Relaxed crystal structures

Cd5Te4Cl2 (P-4m2), relaxed in r2SCAN+rVV10:
{"group": "P-4m2", "cell": {"a": 4.552, "c": 17.028}, "sites": [["Cd", "1a", 0, 0, 0], ["Te", "2g", 0, 0.5, 0.0973], ["Cd", "2f", 0.5, 0.5, 0.1945], ["Te", "2g", 0, 0.5, 0.7086], ["Cd", "2e", 0, 0, 0.3865], ["Cl", "2g", 0, 0.5, 0.4568]]}

Cd5Te4Cl2 (P42/nmc), relaxed in r2SCAN+rVV10:
{"group": "P4_2/nmc", "origin": 1, "cell": {"a": 4.601, "c": 32.988}, "sites": [["Cd", "2a", 0, 0, 0], ["Te", "4d", 0, 0.5, 0.0495], ["Cd", "4c", 0, 0, 0.5989], ["Te", "4d", 0, 0.5, 0.8517], ["Cd", "4c", 0, 0, 0.1975], ["Cl", "4d", 0, 0.5, 0.2322]]}

Cd5Te4Cl2 (C2/c), relaxed in r2SCAN+rVV10:
{"group": "C2/c", "cell": {"a": 6.52, "b": 6.52, "c": 32.883, "beta": 92.81}, "sites": [["Cd", "4e", 0, 0.8122, 0.25], ["Te", "8f", 0.7604, 0.06, 0.2995], ["Cd", "8f", 0.022, 0.3088, 0.349], ["Te", "8f", 0.2941, 0.0687, 0.3984], ["Cd", "8f", 0.0613, 0.824, 0.4483], ["Cl", "8f", 0.7519, 0.0066, 0.4807]]}

Te2Cl (Pnma), relaxed in r2SCAN+rVV10:
{"group": "Pnma", "cell": {"a": 15.103, "b": 3.968, "c": 12.511}, "sites": [["Te", "4c", 0.0912, 0.25, 0.0785], ["Te", "4c", 0.2876, 0.25, 0.0434], ["Te", "4c", 0.0764, 0.75, 0.2397], ["Te", "4c", 0.323, 0.75, 0.1971], ["Cl", "4c", 0.0539, 0.25, 0.3957], ["Cl", "4c", 0.346, 0.25, 0.3634]]}

Cd3In2Te5Cl2 (Pmma), relaxed in r2SCAN+rVV10:
{"group": "Pmma", "cell": {"a": 28.185, "b": 4.502, "c": 6.312}, "sites": [["Cd", "2e", 0.25, 0, 0.5541], ["Te", "2f", 0.25, 0.5, 0.8168], ["Te", "4i", 0.332, 0, 0.3019], ["Cd", "4j", 0.3389, 0.5, 1.0294], ["In", "4i", 0.4153, 0, 0.5543], ["Te", "4j", 0.4259, 0.5, 0.8156], ["Cl", "4i", 0.468, 0, 0.2553]]}

Cd5Te4Cl2 (R3m), relaxed in r2SCAN+rVV10:
{"group": "R3m", "cell": {"a": 4.619, "c": 59.746}, "sites": [["Cd", "3a", 0, 0, 0], ["Cd", "3a", 0, 0, 0.729], ["Cd", "3a", 0, 0, 0.4585], ["Cd", "3a", 0, 0, 0.1881], ["Cd", "3a", 0, 0, 0.9164], ["Te", "3a", 0, 0, 0.0471], ["Te", "3a", 0, 0, 0.7763], ["Te", "3a", 0, 0, 0.5058], ["Te", "3a", 0, 0, 0.2353], ["Cl", "3a", 0, 0, 0.9583], ["Cl", "3a", 0, 0, 0.6652]]}

Cd5Te4Cl2 (C2), relaxed in r2SCAN+rVV10:
{"group": "C2", "cell": {"a": 6.528, "b": 6.475, "c": 33.045, "beta": 92.67}, "sites": [["Cd", "2a", 0, 0.022, 0], ["Cd", "4c", 0.8961, 0.3848, 0.104], ["Cd", "4c", 0.4325, 0.4004, 0.203], ["Cd", "4c", 0.9533, 0.3972, 0.302], ["Cd", "4c", 0.4769, 0.3978, 0.401], ["Cd", "2b", 0, 0.3976, 0.5], ["Te", "4c", 0.1615, 0.6407, 0.1537], ["Te", "4c", 0.1936, 0.1492, 0.2525], ["Te", "4c", 0.215, 0.6475, 0.3515], ["Te", "4c", 0.2385, 0.1478, 0.4505], ["Cl", "4c", 0.7083, 0.2111, 0.0334], ["Cl", "4c", 0.2001, 0.1978, 0.071]]}
